Relaxed surfaces of ZrSc4O (R-3m)

Miller indices refer to the conventional cell with roughly a = 3.2 Å, c = 39.3 Å. A slab's termination, or an adsorbate's site, needn't be the most stable one. Unless it was free, the lattice is the bulk crystal's, which may come from another functional.

A (01-18) slab (10 O, 40 Sc and 10 Zr atoms), relaxed in r2SCAN:
60
Lattice="3.2259 0 0 0 30.2823 0 0 0 25.4149" pbc="T T F"
Sc 1.613 1.874 7.561
Sc 1.613 17.015 7.561
Sc 0 7.693 7.797
Sc 0 22.834 7.797
O 1.613 6.226 7.897
O 1.613 21.367 7.897
Zr 1.613 13.85 8.013
Zr 1.613 28.992 8.013
Sc 0 4.654 8.127
Sc 1.613 10.622 8.084
Sc 0 19.796 8.127
Sc 1.613 25.763 8.084
Sc 0 0.446 9.928
Sc 0 15.587 9.928
Sc 1.613 6.421 10.163
Zr 0 12.372 10.16
Sc 1.613 21.562 10.163
Zr 0 27.513 10.16
O 0 4.816 10.32
O 0 19.957 10.32
Sc 1.613 3.259 10.434
Sc 1.613 18.4 10.434
Sc 0 9.254 10.538
Sc 0 24.396 10.538
Sc 1.613 14.165 12.355
Sc 1.613 29.306 12.355
Sc 0 5.016 12.548
Sc 0 20.157 12.548
O 1.613 3.447 12.707
Zr 1.613 11.017 12.707
O 1.613 18.588 12.707
Zr 1.613 26.158 12.707
Sc 0 1.877 12.867
Sc 0 17.018 12.867
Sc 1.613 7.869 13.06
Sc 1.613 23.01 13.06
Sc 0 12.78 14.876
Sc 0 27.921 14.876
Sc 1.613 3.634 14.981
Sc 1.613 18.775 14.981
O 0 2.078 15.095
O 0 17.219 15.095
Sc 1.613 0.472 15.252
Zr 0 9.663 15.255
Sc 1.613 15.613 15.252
Zr 0 24.804 15.255
Sc 0 6.447 15.487
Sc 0 21.588 15.487
Sc 0 2.239 17.287
Sc 1.613 11.413 17.331
Sc 0 17.38 17.287
Sc 1.613 26.554 17.331
Zr 1.613 8.184 17.402
Zr 1.613 23.325 17.402
O 1.613 0.667 17.518
O 1.613 15.809 17.518
Sc 0 14.342 17.618
Sc 0 29.483 17.618
Sc 1.613 5.019 17.854
Sc 1.613 20.161 17.854

A (0001) slab (2 O, 8 Sc and 2 Zr atoms, net moment 1.2 μB), relaxed in r2SCAN with the first 7 atoms held:
12
Lattice="3.2259 0 0 -1.613 2.7937 0 0 0 38.6475" pbc="T T F"
Sc 0 1.862 12.77
Zr 1.613 0.931 15.368
Sc 0 0 17.966
Sc 1.613 0.931 20.682
O 0 1.862 21.959
Sc 0 0 23.236
Sc 1.613 0.931 25.951
Sc 0 1.862 7.536
O 0 0 8.769
Sc 1.613 0.931 10.048
Zr 0 0 28.62
Sc 0 1.862 31.096

A (01-15) slab (8 O, 32 Sc and 8 Zr atoms, net moment 1.3 μB), relaxed in r2SCAN:
48
Lattice="3.2259 0 0 0 27.9595 0 0 0 25.5369" pbc="T T F"
Zr 1.613 12.182 7.647
Sc 1.613 9.101 8.262
Sc 0 23.126 8.399
Sc 0 6.099 8.505
Sc 1.613 20.232 8.556
O 1.613 4.695 8.832
O 0 18.785 8.82
Sc 0 14.313 9.239
Sc 1.613 0.339 9.289
Sc 0 3.182 9.364
Sc 1.613 17.349 9.351
Zr 0 11.182 9.99
Zr 1.613 25.182 10.238
Sc 0 8.128 10.901
Sc 1.613 22.164 10.982
Sc 1.613 5.284 11.05
Sc 0 19.297 11.07
O 0 3.712 11.491
O 1.613 17.726 11.511
Sc 1.613 13.304 11.846
Sc 0 16.21 11.82
Sc 1.613 2.212 11.868
Sc 0 27.313 11.89
Zr 0 24.289 12.738
Zr 1.613 10.202 12.812
Sc 1.613 7.182 13.649
Sc 0 4.318 13.682
Sc 1.613 18.275 13.699
Sc 0 21.18 13.688
O 0 16.766 14.012
O 1.613 2.815 14.064
Sc 0 1.244 14.501
Sc 1.613 15.196 14.457
Sc 0 12.33 14.561
Sc 1.613 26.361 14.625
Zr 0 9.312 15.308
Zr 1.613 23.305 15.542
Sc 1.613 3.351 16.19
Sc 0 17.154 16.176
Sc 0 6.198 16.256
Sc 1.613 20.17 16.28
O 0 1.842 16.708
O 1.613 15.717 16.707
Sc 1.613 0.425 17.049
Sc 0 14.272 16.981
Sc 1.613 11.376 17.145
Sc 0 25.416 17.258
Zr 0 22.333 17.885

A (01-12) slab (8 O, 32 Sc and 8 Zr atoms), relaxed in r2SCAN:
48
Lattice="3.2259 0 0 0 26.6249 0 0 0 25.8699" pbc="T T F"
Sc 0 11.258 7.495
Sc 0 24.57 7.495
Sc 1.613 8.478 8.199
Sc 1.613 21.79 8.199
Zr 1.613 0.305 8.824
O 0 7.11 8.77
Zr 1.613 13.617 8.824
O 0 20.422 8.77
Sc 1.613 5.811 9.575
Sc 1.613 19.123 9.575
Sc 0 2.854 10.106
Sc 0 16.167 10.106
Sc 1.613 10.875 10.218
Sc 1.613 24.187 10.218
Sc 0 8.086 10.85
Sc 0 21.399 10.85
Zr 0 0.049 11.428
Zr 0 13.362 11.428
O 1.613 6.663 11.601
O 1.613 19.975 11.601
Sc 0 5.262 12.237
Sc 0 18.574 12.237
Sc 1.613 2.425 12.83
Sc 1.613 15.737 12.83
Sc 0 10.497 13.04
Sc 0 23.809 13.04
Sc 1.613 7.66 13.633
Sc 1.613 20.972 13.633
O 0 6.259 14.269
O 0 19.571 14.269
Zr 1.613 12.872 14.442
Zr 1.613 26.185 14.442
Sc 1.613 4.835 15.02
Sc 1.613 18.148 15.02
Sc 0 2.047 15.652
Sc 0 15.359 15.652
Sc 1.613 10.067 15.764
Sc 1.613 23.38 15.764
Sc 0 7.111 16.295
Sc 0 20.423 16.295
Zr 0 12.617 17.046
Zr 0 25.929 17.046
O 1.613 5.812 17.1
O 1.613 19.124 17.1
Sc 0 4.444 17.671
Sc 0 17.756 17.671
Sc 1.613 1.664 18.375
Sc 1.613 14.976 18.375

A (0 1 -1 11) slab (10 O, 40 Sc and 10 Zr atoms, net moment 0.2 μB), relaxed in r2SCAN:
60
Lattice="3.2259 0 0 0 33.3878 0 0 0 26.1264" pbc="T T F"
O 1.613 7.681 7.752
Sc 0 9.135 7.841
Sc 0 6.146 8.032
Sc 1.613 12.139 8.4
Zr 1.613 15.394 8.65
Sc 1.613 18.706 8.623
Sc 0 29.077 8.571
Sc 0 2.121 8.887
Zr 0 32.224 8.863
Sc 0 21.482 9.533
O 1.613 23.107 9.538
Sc 0 24.547 9.729
Sc 1.613 4.577 10.119
Sc 1.613 7.692 10.096
O 0 6.1 10.159
Zr 0 13.667 10.628
Sc 0 10.504 10.693
Sc 1.613 27.336 10.718
Sc 0 16.904 10.755
Zr 1.613 30.457 10.798
Sc 1.613 0.297 11.03
Sc 1.613 19.719 11.571
O 0 21.27 11.703
Sc 1.613 22.901 11.832
Sc 0 2.863 12.192
O 1.613 4.435 12.311
Sc 0 6.039 12.362
Sc 0 25.486 12.83
Sc 1.613 15.149 13.022
Sc 1.613 8.851 13.104
Zr 1.613 12 13.063
Zr 0 28.694 13.063
Sc 0 31.902 13.297
Sc 0 17.961 13.765
O 1.613 19.565 13.815
Sc 0 21.137 13.934
Sc 1.613 1.1 14.294
O 0 2.73 14.424
Sc 1.613 4.281 14.556
Sc 1.613 23.703 15.096
Zr 1.613 26.931 15.328
Sc 0 7.096 15.372
Sc 0 13.496 15.434
Sc 1.613 30.052 15.408
Zr 0 10.333 15.498
Sc 1.613 16.308 16.03
O 0 17.9 15.967
Sc 1.613 19.423 16.008
Sc 0 32.841 16.397
O 1.613 0.894 16.588
Sc 0 2.518 16.594
Sc 0 21.879 17.24
Zr 0 25.164 17.263
Sc 1.613 5.295 17.504
Zr 1.613 8.606 17.477
Sc 0 28.311 17.556
Sc 1.613 11.861 17.726
Sc 0 17.854 18.094
Sc 0 14.865 18.285
O 1.613 16.319 18.374
